Relaxed structures from a DFT study of Si at the Σ11 (113)[1-10] symmetric tilt grain boundary in fcc Ir

They can include metastable forms and reference structures, such as a clean host or a free molecule. Learned potentials proposed many of the starting structures, and made any amorphous part.

A periodic cell (153 Ir and 1 Si atoms), relaxed in r2SCAN with the first 21 atoms held:
154
Lattice="9.5158 -4.5086 0 0 9.0173 0 0 0 25.7641" pbc="T T T"
Ir 7.477 -2.276 0
Ir 0.68 2.233 0
Ir 3.399 2.233 0
Ir 6.117 2.233 0
Ir 8.836 2.233 0
Ir 2.039 6.741 0
Ir 4.758 6.741 0
Ir 2.039 0.203 1.291
Ir 4.758 0.203 1.291
Ir 7.477 0.203 1.291
Ir 0.68 4.712 1.291
Ir 3.399 4.712 1.291
Ir 6.117 4.712 1.291
Ir 8.836 4.712 1.291
Ir 2.039 0.203 24.473
Ir 4.758 0.203 24.473
Ir 7.477 0.203 24.473
Ir 0.68 4.712 24.473
Ir 3.399 4.712 24.473
Ir 6.117 4.712 24.473
Ir 8.836 4.712 24.473
Ir 6.121 -1.837 2.349
Ir 8.839 -1.84 2.344
Ir 2.042 2.669 2.343
Ir 4.76 2.668 2.342
Ir 0.681 7.178 2.344
Ir 3.401 7.178 2.344
Ir 7.477 2.671 2.35
Ir 0.678 0.618 3.558
Ir 3.397 0.618 3.559
Ir 6.116 0.619 3.56
Ir 8.836 0.619 3.559
Ir 2.038 5.127 3.56
Ir 4.756 5.127 3.559
Ir 7.476 5.127 3.56
Ir 4.758 -1.439 4.698
Ir 7.482 -1.439 4.704
Ir 0.682 3.07 4.696
Ir 3.395 3.071 4.696
Ir 6.11 3.07 4.704
Ir 8.836 3.07 4.699
Ir 2.039 7.578 4.7
Ir 8.84 -3.485 5.866
Ir 2.041 1.024 5.873
Ir 4.757 1.023 5.865
Ir 7.479 1.022 5.868
Ir 0.681 5.53 5.872
Ir 3.399 5.531 5.872
Ir 6.118 5.532 5.868
Ir 3.399 -1.029 7.023
Ir 6.117 -1.03 7.021
Ir 8.83 -1.029 7.014
Ir 2.038 3.484 7.028
Ir 4.762 3.479 7.013
Ir 7.474 3.478 7.019
Ir 0.677 7.988 7.023
Ir 7.482 -3.081 8.195
Ir 0.687 1.439 8.193
Ir 3.394 1.439 8.194
Ir 6.115 1.429 8.195
Ir 8.839 1.435 8.195
Ir 4.757 5.942 8.195
Ir 2.041 5.95 8.203
Ir 2.04 -0.632 9.338
Ir 4.754 -0.616 9.325
Ir 7.48 -0.618 9.326
Ir 0.69 3.888 9.334
Ir 3.389 3.889 9.335
Ir 6.117 3.891 9.326
Ir 8.841 3.894 9.325
Ir 6.109 -2.671 10.544
Ir 8.842 -2.663 10.538
Ir 4.749 1.845 10.536
Ir 7.483 1.837 10.543
Ir 2.039 1.883 10.575
Ir 0.692 6.321 10.57
Ir 3.382 6.323 10.568
Ir 0.676 -0.2 11.591
Ir 3.402 -0.201 11.591
Ir 6.111 -0.201 11.589
Ir 8.838 -0.226 11.592
Si 2.04 4.308 11.568
Ir 4.754 4.283 11.592
Ir 7.482 4.307 11.59
Ir 4.761 -2.239 12.882
Ir 7.473 -2.234 12.884
Ir 0.657 2.277 12.875
Ir 3.428 2.276 12.876
Ir 6.126 2.276 12.883
Ir 8.837 2.269 12.881
Ir 2.041 6.822 12.896
Ir 2.041 4.347 14.006
Ir 0.681 -0.192 14.174
Ir 3.403 -0.192 14.174
Ir 6.115 -0.198 14.173
Ir 8.84 -0.195 14.17
Ir 4.759 4.314 14.169
Ir 7.483 4.311 14.173
Ir 6.118 -2.666 15.224
Ir 8.843 -2.662 15.227
Ir 4.753 1.847 15.228
Ir 7.478 1.842 15.224
Ir 2.039 1.86 15.197
Ir 0.688 6.346 15.212
Ir 3.392 6.345 15.214
Ir 2.041 -0.617 16.436
Ir 4.758 -0.615 16.438
Ir 7.476 -0.612 16.434
Ir 0.688 3.892 16.43
Ir 3.394 3.892 16.429
Ir 6.121 3.896 16.434
Ir 8.84 3.893 16.437
Ir 7.479 -3.067 17.575
Ir 0.684 1.442 17.57
Ir 3.395 1.441 17.57
Ir 6.117 1.442 17.575
Ir 8.839 1.443 17.569
Ir 2.039 5.948 17.567
Ir 4.757 5.951 17.57
Ir 3.399 -1.023 18.745
Ir 6.119 -1.023 18.744
Ir 8.841 -1.02 18.735
Ir 2.04 3.488 18.737
Ir 4.754 3.489 18.735
Ir 7.478 3.486 18.743
Ir 0.681 7.994 18.744
Ir 8.839 -3.481 19.896
Ir 2.041 1.027 19.895
Ir 4.759 1.027 19.896
Ir 7.479 1.027 19.896
Ir 0.682 5.536 19.895
Ir 3.4 5.536 19.895
Ir 6.119 5.535 19.895
Ir 4.76 -1.437 21.067
Ir 7.483 -1.435 21.06
Ir 0.683 3.072 21.067
Ir 3.4 3.073 21.066
Ir 6.115 3.073 21.06
Ir 8.838 3.072 21.067
Ir 2.041 7.581 21.068
Ir 0.681 0.62 22.205
Ir 3.4 0.62 22.205
Ir 6.118 0.62 22.203
Ir 8.837 0.62 22.205
Ir 2.04 5.129 22.205
Ir 4.759 5.13 22.204
Ir 7.478 5.129 22.203
Ir 6.12 -1.838 23.421
Ir 8.838 -1.838 23.42
Ir 2.041 2.671 23.42
Ir 4.761 2.671 23.419
Ir 7.478 2.671 23.421
Ir 0.681 7.179 23.421
Ir 3.401 7.179 23.42

A periodic cell (153 Ir and 1 Si atoms), relaxed in r2SCAN with the first 21 atoms held:
154
Lattice="9.5158 -4.5086 0 0 9.0173 0 0 0 25.7641" pbc="T T T"
Ir 7.477 -2.276 0
Ir 0.68 2.233 0
Ir 3.399 2.233 0
Ir 6.117 2.233 0
Ir 8.836 2.233 0
Ir 2.039 6.741 0
Ir 4.758 6.741 0
Ir 2.039 0.203 1.291
Ir 4.758 0.203 1.291
Ir 7.477 0.203 1.291
Ir 0.68 4.712 1.291
Ir 3.399 4.712 1.291
Ir 6.117 4.712 1.291
Ir 8.836 4.712 1.291
Ir 2.039 0.203 24.473
Ir 4.758 0.203 24.473
Ir 7.477 0.203 24.473
Ir 0.68 4.712 24.473
Ir 3.399 4.712 24.473
Ir 6.117 4.712 24.473
Ir 8.836 4.712 24.473
Ir 6.119 -1.839 2.343
Ir 2.043 2.669 2.342
Ir 4.758 2.67 2.341
Ir 7.474 2.67 2.35
Ir 0.682 7.178 2.343
Ir 3.401 7.178 2.343
Ir 8.843 -1.839 2.35
Ir 0.68 0.621 3.555
Ir 3.398 0.619 3.561
Ir 6.115 0.621 3.555
Ir 8.834 0.621 3.558
Ir 2.038 5.126 3.561
Ir 4.757 5.127 3.561
Ir 7.476 5.13 3.558
Ir 4.759 -1.438 4.697
Ir 7.476 -1.44 4.695
Ir 0.675 3.072 4.69
Ir 3.398 3.076 4.698
Ir 6.119 3.071 4.689
Ir 8.835 3.068 4.696
Ir 2.038 7.579 4.697
Ir 8.842 -3.489 5.871
Ir 2.046 1.031 5.867
Ir 4.754 1.031 5.867
Ir 7.473 1.02 5.872
Ir 0.682 5.534 5.869
Ir 3.4 5.54 5.875
Ir 6.118 5.533 5.87
Ir 3.397 -1.033 7.018
Ir 6.115 -1.015 7.012
Ir 8.838 -1.023 7.014
Ir 2.046 3.485 7.035
Ir 4.748 3.486 7.036
Ir 7.472 3.485 7.013
Ir 0.679 8.002 7.011
Ir 7.475 -3.07 8.185
Ir 0.686 1.444 8.187
Ir 6.112 1.444 8.187
Ir 8.84 1.439 8.185
Ir 3.399 1.465 8.214
Ir 2.056 5.926 8.201
Ir 4.743 5.928 8.201
Ir 2.038 -0.619 9.322
Ir 4.762 -0.618 9.321
Ir 7.47 -0.619 9.322
Ir 0.691 3.892 9.318
Si 3.398 3.896 9.302
Ir 6.108 3.891 9.318
Ir 8.845 3.889 9.323
Ir 6.11 -2.679 10.534
Ir 8.834 -2.67 10.537
Ir 2.04 1.846 10.533
Ir 4.753 1.848 10.532
Ir 7.475 1.838 10.536
Ir 0.685 6.338 10.534
Ir 3.398 6.352 10.535
Ir 2.057 4.297 11.55
Ir 0.681 -0.208 11.59
Ir 3.398 -0.195 11.59
Ir 6.116 -0.208 11.59
Ir 8.837 -0.206 11.586
Ir 4.743 4.301 11.552
Ir 7.476 4.302 11.586
Ir 4.758 -2.236 12.88
Ir 7.473 -2.222 12.87
Ir 0.678 2.285 12.877
Ir 3.402 2.277 12.859
Ir 6.123 2.285 12.877
Ir 8.845 2.286 12.869
Ir 2.044 6.78 12.88
Ir 0.682 -0.201 14.169
Ir 3.401 -0.207 14.168
Ir 6.119 -0.201 14.169
Ir 8.841 -0.202 14.168
Ir 2.043 4.304 14.162
Ir 4.756 4.303 14.161
Ir 7.477 4.308 14.167
Ir 6.118 -2.67 15.22
Ir 8.836 -2.67 15.217
Ir 2.038 1.838 15.216
Ir 4.76 1.839 15.216
Ir 7.479 1.839 15.216
Ir 0.681 6.348 15.22
Ir 3.399 6.347 15.217
Ir 2.041 -0.618 16.434
Ir 4.76 -0.618 16.434
Ir 7.478 -0.618 16.434
Ir 0.681 3.89 16.433
Ir 3.4 3.894 16.428
Ir 6.119 3.889 16.432
Ir 8.838 3.89 16.436
Ir 7.477 -3.071 17.572
Ir 0.68 1.439 17.571
Ir 3.399 1.439 17.572
Ir 6.117 1.439 17.571
Ir 8.836 1.438 17.572
Ir 2.039 5.948 17.573
Ir 4.759 5.949 17.572
Ir 3.399 -1.024 18.744
Ir 6.118 -1.025 18.744
Ir 8.838 -1.025 18.743
Ir 2.042 3.484 18.739
Ir 4.756 3.484 18.738
Ir 7.476 3.484 18.743
Ir 0.681 7.992 18.744
Ir 8.839 -3.483 19.895
Ir 2.041 1.026 19.895
Ir 4.76 1.026 19.895
Ir 7.478 1.026 19.894
Ir 0.681 5.534 19.895
Ir 3.401 5.534 19.895
Ir 6.119 5.534 19.895
Ir 4.76 -1.438 21.066
Ir 7.479 -1.437 21.067
Ir 0.681 3.071 21.067
Ir 3.401 3.071 21.067
Ir 6.12 3.071 21.067
Ir 8.838 3.071 21.067
Ir 2.041 7.58 21.066
Ir 0.68 0.619 22.205
Ir 3.4 0.619 22.204
Ir 6.118 0.619 22.204
Ir 8.837 0.619 22.204
Ir 2.041 5.128 22.205
Ir 4.759 5.128 22.205
Ir 7.478 5.128 22.205
Ir 6.119 -1.838 23.419
Ir 8.838 -1.838 23.421
Ir 2.041 2.67 23.42
Ir 4.76 2.67 23.419
Ir 7.479 2.67 23.422
Ir 0.683 7.18 23.418
Ir 3.401 7.179 23.421

A periodic cell (153 Ir and 1 Si atoms), relaxed in r2SCAN with the first 21 atoms held:
154
Lattice="9.5158 -4.5086 0 0 9.0173 0 0 0 25.7641" pbc="T T T"
Ir 7.477 -2.276 0
Ir 0.68 2.233 0
Ir 3.399 2.233 0
Ir 6.117 2.233 0
Ir 8.836 2.233 0
Ir 2.039 6.741 0
Ir 4.758 6.741 0
Ir 2.039 0.203 1.291
Ir 4.758 0.203 1.291
Ir 7.477 0.203 1.291
Ir 0.68 4.712 1.291
Ir 3.399 4.712 1.291
Ir 6.117 4.712 1.291
Ir 8.836 4.712 1.291
Ir 2.039 0.203 24.473
Ir 4.758 0.203 24.473
Ir 7.477 0.203 24.473
Ir 0.68 4.712 24.473
Ir 3.399 4.712 24.473
Ir 6.117 4.712 24.473
Ir 8.836 4.712 24.473
Ir 6.119 -1.839 2.342
Ir 8.839 -1.839 2.342
Ir 2.043 2.668 2.344
Ir 4.761 2.669 2.343
Ir 7.48 2.669 2.341
Ir 0.683 7.177 2.341
Ir 3.401 7.177 2.342
Ir 0.678 0.62 3.557
Ir 3.397 0.619 3.557
Ir 6.112 0.62 3.563
Ir 8.836 0.619 3.557
Ir 2.039 5.127 3.558
Ir 4.758 5.127 3.558
Ir 7.481 5.128 3.564
Ir 4.757 -1.438 4.691
Ir 7.474 -1.438 4.693
Ir 0.679 3.069 4.698
Ir 3.4 3.07 4.698
Ir 6.119 3.071 4.692
Ir 8.837 3.069 4.692
Ir 2.039 7.579 4.697
Ir 8.834 -3.485 5.861
Ir 2.041 1.025 5.87
Ir 4.762 1.023 5.862
Ir 7.478 1.023 5.865
Ir 0.68 5.532 5.866
Ir 3.402 5.531 5.866
Ir 6.119 5.532 5.866
Ir 3.397 -1.021 7.01
Ir 6.113 -1.033 7.026
Ir 8.83 -1.03 7.015
Ir 2.038 3.489 7.023
Ir 4.762 3.479 7.015
Ir 7.48 3.475 7.025
Ir 0.679 7.997 7.011
Ir 7.483 -3.071 8.191
Ir 0.696 1.443 8.208
Ir 3.385 1.442 8.206
Ir 6.113 1.437 8.191
Ir 8.841 1.44 8.188
Ir 2.041 5.948 8.189
Ir 4.755 5.948 8.188
Ir 2.041 -0.623 9.32
Ir 4.747 -0.612 9.328
Ir 7.475 -0.616 9.326
Ir 0.679 3.881 9.316
Ir 3.402 3.88 9.316
Ir 6.123 3.891 9.326
Ir 8.85 3.896 9.329
Ir 6.102 -2.668 10.545
Ir 8.856 -2.663 10.533
Ir 4.735 1.845 10.533
Ir 7.489 1.841 10.545
Si 2.039 1.826 10.607
Ir 0.685 6.345 10.55
Ir 3.389 6.343 10.55
Ir 0.699 -0.166 11.571
Ir 3.38 -0.168 11.571
Ir 6.109 -0.2 11.588
Ir 8.846 -0.213 11.586
Ir 2.039 4.209 11.553
Ir 4.75 4.295 11.587
Ir 7.484 4.308 11.588
Ir 4.758 -2.238 12.888
Ir 7.483 -2.231 12.882
Ir 0.683 2.286 12.893
Ir 3.401 2.287 12.893
Ir 6.117 2.278 12.882
Ir 8.842 2.268 12.888
Ir 2.042 6.799 12.885
Ir 0.682 -0.194 14.161
Ir 3.402 -0.194 14.162
Ir 6.119 -0.198 14.167
Ir 8.834 -0.191 14.166
Ir 2.041 4.31 14.16
Ir 4.765 4.319 14.165
Ir 7.481 4.312 14.167
Ir 6.118 -2.665 15.225
Ir 8.834 -2.667 15.23
Ir 2.04 1.844 15.223
Ir 4.762 1.842 15.229
Ir 7.477 1.844 15.225
Ir 0.682 6.354 15.213
Ir 3.398 6.354 15.213
Ir 2.041 -0.617 16.436
Ir 4.759 -0.617 16.436
Ir 7.477 -0.615 16.436
Ir 0.682 3.894 16.437
Ir 3.399 3.893 16.436
Ir 6.12 3.894 16.436
Ir 8.839 3.891 16.435
Ir 7.479 -3.067 17.571
Ir 0.681 1.441 17.575
Ir 3.398 1.44 17.574
Ir 6.116 1.442 17.572
Ir 8.838 1.441 17.575
Ir 2.04 5.95 17.573
Ir 4.757 5.95 17.575
Ir 3.399 -1.021 18.745
Ir 6.118 -1.022 18.745
Ir 8.838 -1.022 18.744
Ir 2.04 3.487 18.744
Ir 4.758 3.487 18.744
Ir 7.477 3.487 18.745
Ir 0.681 7.996 18.744
Ir 8.837 -3.481 19.898
Ir 2.04 1.027 19.897
Ir 4.759 1.027 19.898
Ir 7.478 1.028 19.896
Ir 0.681 5.536 19.897
Ir 3.401 5.536 19.896
Ir 6.12 5.537 19.895
Ir 4.761 -1.437 21.067
Ir 7.479 -1.436 21.067
Ir 0.682 3.072 21.067
Ir 3.4 3.072 21.067
Ir 6.119 3.072 21.067
Ir 8.838 3.072 21.067
Ir 2.041 7.581 21.067
Ir 0.68 0.62 22.206
Ir 3.4 0.621 22.206
Ir 6.118 0.621 22.205
Ir 8.837 0.62 22.207
Ir 2.039 5.129 22.206
Ir 4.758 5.129 22.206
Ir 7.477 5.129 22.205
Ir 6.119 -1.838 23.421
Ir 8.838 -1.838 23.421
Ir 2.042 2.671 23.421
Ir 4.76 2.671 23.42
Ir 7.479 2.671 23.422
Ir 0.682 7.179 23.421
Ir 3.4 7.179 23.42

A periodic cell (153 Ir and 1 Si atoms), relaxed in r2SCAN with the first 21 atoms held:
154
Lattice="9.5158 -4.5086 0 0 9.0173 0 0 0 25.7641" pbc="T T T"
Ir 7.477 -2.276 0
Ir 0.68 2.233 0
Ir 3.399 2.233 0
Ir 6.117 2.233 0
Ir 8.836 2.233 0
Ir 2.039 6.741 0
Ir 4.758 6.741 0
Ir 2.039 0.203 1.291
Ir 4.758 0.203 1.291
Ir 7.477 0.203 1.291
Ir 0.68 4.712 1.291
Ir 3.399 4.712 1.291
Ir 6.117 4.712 1.291
Ir 8.836 4.712 1.291
Ir 2.039 0.203 24.473
Ir 4.758 0.203 24.473
Ir 7.477 0.203 24.473
Ir 0.68 4.712 24.473
Ir 3.399 4.712 24.473
Ir 6.117 4.712 24.473
Ir 8.836 4.712 24.473
Ir 6.12 -1.839 2.344
Ir 8.838 -1.838 2.346
Ir 2.041 2.671 2.343
Ir 4.76 2.671 2.344
Ir 7.479 2.671 2.345
Ir 0.681 7.178 2.343
Ir 3.4 7.178 2.343
Ir 0.679 0.621 3.558
Ir 3.397 0.621 3.557
Ir 6.116 0.621 3.557
Ir 8.832 0.622 3.56
Ir 2.038 5.13 3.559
Ir 4.757 5.13 3.558
Ir 7.478 5.13 3.559
Ir 4.757 -1.436 4.695
Ir 7.476 -1.435 4.697
Ir 0.679 3.074 4.695
Ir 3.398 3.072 4.697
Ir 6.117 3.073 4.697
Ir 8.835 3.073 4.696
Ir 2.038 7.581 4.695
Ir 8.842 -3.481 5.874
Ir 2.041 1.027 5.865
Ir 4.757 1.026 5.865
Ir 7.473 1.028 5.875
Ir 0.681 5.535 5.866
Ir 3.4 5.534 5.867
Ir 6.119 5.534 5.866
Ir 3.397 -1.021 7.02
Ir 6.115 -1.024 7.014
Ir 8.834 -1.022 7.02
Ir 2.037 3.484 7.02
Ir 4.758 3.485 7.021
Ir 7.477 3.487 7.019
Ir 0.68 7.995 7.012
Ir 7.478 -3.072 8.189
Ir 0.677 1.441 8.185
Ir 3.4 1.444 8.191
Ir 6.121 1.44 8.183
Ir 8.836 1.437 8.189
Ir 2.038 5.948 8.187
Ir 4.76 5.948 8.188
Ir 2.044 -0.612 9.326
Ir 4.755 -0.612 9.327
Ir 7.47 -0.625 9.334
Ir 0.682 3.892 9.331
Ir 3.399 3.888 9.335
Ir 6.117 3.891 9.331
Ir 8.844 3.884 9.333
Ir 6.118 -2.659 10.533
Ir 8.84 -2.662 10.54
Ir 7.467 1.846 10.54
Ir 3.397 6.34 10.527
Ir 0.675 6.357 10.532
Ir 2.042 1.849 10.563
Ir 4.749 1.851 10.565
Ir 0.685 -0.194 11.594
Ir 3.397 -0.192 11.602
Ir 6.11 -0.194 11.594
Ir 8.84 -0.199 11.594
Ir 2.056 4.321 11.6
Ir 4.737 4.319 11.6
Ir 7.471 4.309 11.593
Ir 4.77 -2.232 12.88
Ir 7.478 -2.236 12.881
Si 3.402 2.099 12.886
Ir 0.701 2.289 12.88
Ir 6.102 2.29 12.88
Ir 8.838 2.273 12.88
Ir 2.031 6.786 12.879
Ir 0.689 -0.199 14.17
Ir 3.401 -0.2 14.163
Ir 6.114 -0.197 14.17
Ir 8.844 -0.204 14.171
Ir 2.062 4.312 14.162
Ir 4.742 4.315 14.162
Ir 7.475 4.307 14.17
Ir 6.12 -2.662 15.23
Ir 8.842 -2.665 15.223
Ir 2.046 1.847 15.199
Ir 4.753 1.847 15.198
Ir 7.471 1.844 15.223
Ir 3.399 6.336 15.234
Ir 0.677 6.354 15.229
Ir 2.045 -0.614 16.437
Ir 4.756 -0.614 16.436
Ir 7.472 -0.626 16.43
Ir 0.683 3.89 16.432
Ir 3.4 3.886 16.428
Ir 6.118 3.889 16.431
Ir 8.844 3.882 16.429
Ir 7.478 -3.074 17.574
Ir 0.676 1.439 17.58
Ir 3.399 1.441 17.572
Ir 6.121 1.439 17.579
Ir 8.836 1.434 17.573
Ir 2.038 5.947 17.575
Ir 4.76 5.946 17.575
Ir 3.4 -1.024 18.744
Ir 8.836 -1.023 18.743
Ir 2.039 3.482 18.743
Ir 4.76 3.483 18.743
Ir 7.479 3.485 18.744
Ir 0.682 7.991 18.75
Ir 6.117 -1.025 18.751
Ir 8.842 -3.483 19.888
Ir 2.042 1.025 19.898
Ir 4.758 1.025 19.898
Ir 7.475 1.026 19.889
Ir 0.681 5.534 19.897
Ir 3.4 5.532 19.896
Ir 6.119 5.533 19.896
Ir 4.76 -1.438 21.069
Ir 7.479 -1.438 21.067
Ir 0.682 3.071 21.068
Ir 3.401 3.069 21.066
Ir 6.119 3.071 21.067
Ir 8.838 3.071 21.067
Ir 2.042 7.579 21.069
Ir 0.68 0.618 22.206
Ir 3.4 0.62 22.207
Ir 6.119 0.619 22.205
Ir 8.834 0.62 22.203
Ir 2.04 5.128 22.205
Ir 4.759 5.128 22.206
Ir 7.48 5.129 22.204
Ir 6.121 -1.84 23.42
Ir 8.838 -1.837 23.419
Ir 2.041 2.671 23.421
Ir 4.761 2.67 23.421
Ir 7.478 2.671 23.418
Ir 0.681 7.178 23.421
Ir 3.401 7.179 23.42

A periodic cell (154 Ir and 1 Si atoms), relaxed in r2SCAN with the first 21 atoms held:
155
Lattice="9.5158 -4.5086 0 0 9.0173 0 0 0 25.7641" pbc="T T T"
Ir 7.477 -2.276 0
Ir 0.68 2.233 0
Ir 3.399 2.233 0
Ir 6.117 2.233 0
Ir 8.836 2.233 0
Ir 2.039 6.741 0
Ir 4.758 6.741 0
Ir 2.039 0.203 1.291
Ir 4.758 0.203 1.291
Ir 7.477 0.203 1.291
Ir 0.68 4.712 1.291
Ir 3.399 4.712 1.291
Ir 6.117 4.712 1.291
Ir 8.836 4.712 1.291
Ir 2.039 0.203 24.473
Ir 4.758 0.203 24.473
Ir 7.477 0.203 24.473
Ir 0.68 4.712 24.473
Ir 3.399 4.712 24.473
Ir 6.117 4.712 24.473
Ir 8.836 4.712 24.473
Ir 6.12 -1.839 2.335
Ir 8.839 -1.838 2.336
Ir 2.041 2.67 2.335
Ir 4.759 2.671 2.337
Ir 7.479 2.67 2.335
Ir 0.682 7.179 2.336
Ir 3.4 7.179 2.335
Ir 0.679 0.624 3.548
Ir 3.397 0.623 3.549
Ir 6.115 0.622 3.546
Ir 8.836 0.623 3.546
Ir 2.038 5.132 3.549
Ir 4.756 5.132 3.546
Ir 7.476 5.132 3.546
Ir 4.757 -1.434 4.68
Ir 7.478 -1.434 4.679
Ir 0.68 3.077 4.683
Ir 3.396 3.077 4.684
Ir 6.114 3.075 4.678
Ir 8.836 3.075 4.68
Ir 2.038 7.584 4.681
Ir 7.479 1.031 5.845
Ir 6.118 5.538 5.845
Ir 8.841 -3.477 5.85
Ir 2.041 1.031 5.85
Ir 4.756 1.032 5.85
Ir 0.682 5.54 5.85
Ir 3.399 5.54 5.85
Ir 3.399 -1.02 6.996
Ir 6.127 -1.02 6.979
Ir 8.838 -1.017 6.998
Ir 2.038 3.487 7.002
Ir 4.754 3.491 6.998
Ir 7.466 3.489 6.98
Ir 0.677 7.997 6.997
Ir 7.474 -3.059 8.16
Ir 0.682 1.44 8.173
Ir 3.398 1.441 8.173
Ir 6.121 1.45 8.161
Ir 8.835 1.444 8.162
Ir 2.039 5.946 8.161
Ir 4.759 5.954 8.162
Ir 2.04 -0.623 9.288
Ir 4.784 -0.604 9.264
Ir 7.479 -0.603 9.294
Ir 0.678 3.891 9.311
Ir 3.403 3.891 9.311
Ir 6.118 3.905 9.295
Ir 8.814 3.905 9.264
Ir 8.812 -2.651 10.499
Ir 6.123 -2.642 10.514
Ir 2.038 1.86 10.497
Ir 4.778 1.858 10.499
Ir 7.468 1.868 10.516
Ir 0.674 6.338 10.488
Ir 3.401 6.337 10.487
Ir 3.511 -0.309 11.538
Ir 0.566 8.709 11.539
Ir 6.131 -0.176 11.576
Ir 8.808 -0.157 11.558
Ir 7.462 4.334 11.577
Ir 2.039 4.354 11.57
Ir 4.784 4.352 11.559
Ir 4.792 -2.253 12.879
Ir 7.471 -2.215 12.88
Si 2.04 0.793 12.886
Ir 6.129 2.293 12.88
Ir 8.808 2.254 12.88
Ir 0.554 2.48 12.878
Ir 3.53 2.478 12.88
Ir 2.042 6.756 12.88
Ir 3.515 -0.314 14.226
Ir 6.134 -0.178 14.186
Ir 8.811 -0.16 14.205
Ir 4.788 4.348 14.204
Ir 7.465 4.33 14.187
Ir 2.041 4.351 14.194
Ir 0.569 8.701 14.227
Ir 6.125 -2.644 15.247
Ir 7.471 1.865 15.247
Ir 8.815 -2.654 15.262
Ir 2.04 1.857 15.267
Ir 4.781 1.854 15.263
Ir 0.677 6.332 15.277
Ir 3.403 6.334 15.276
Ir 2.04 -0.625 16.475
Ir 4.783 -0.605 16.5
Ir 7.479 -0.604 16.469
Ir 0.678 3.889 16.452
Ir 3.404 3.889 16.452
Ir 6.117 3.905 16.469
Ir 8.812 3.905 16.499
Ir 7.474 -3.06 17.602
Ir 0.681 1.439 17.59
Ir 3.398 1.439 17.59
Ir 6.121 1.448 17.602
Ir 8.835 1.444 17.601
Ir 2.039 5.945 17.602
Ir 4.76 5.952 17.601
Ir 3.401 -1.022 18.768
Ir 6.128 -1.022 18.784
Ir 8.84 -1.02 18.766
Ir 2.04 3.485 18.762
Ir 4.756 3.49 18.766
Ir 7.469 3.487 18.785
Ir 0.679 7.994 18.768
Ir 8.841 -3.478 19.913
Ir 2.041 1.03 19.912
Ir 4.757 1.031 19.913
Ir 7.479 1.029 19.918
Ir 0.682 5.539 19.913
Ir 3.399 5.539 19.913
Ir 6.118 5.538 19.918
Ir 4.76 -1.435 21.084
Ir 7.481 -1.436 21.085
Ir 0.683 3.074 21.08
Ir 3.4 3.075 21.08
Ir 6.117 3.073 21.085
Ir 8.839 3.073 21.084
Ir 2.041 7.583 21.083
Ir 0.681 0.622 22.215
Ir 3.399 0.622 22.215
Ir 6.117 0.621 22.217
Ir 8.838 0.622 22.218
Ir 2.041 5.13 22.215
Ir 4.758 5.13 22.218
Ir 7.479 5.129 22.218
Ir 6.12 -1.838 23.428
Ir 8.839 -1.838 23.427
Ir 2.041 2.67 23.428
Ir 4.759 2.671 23.428
Ir 7.478 2.671 23.428
Ir 0.682 7.179 23.428
Ir 3.4 7.179 23.428
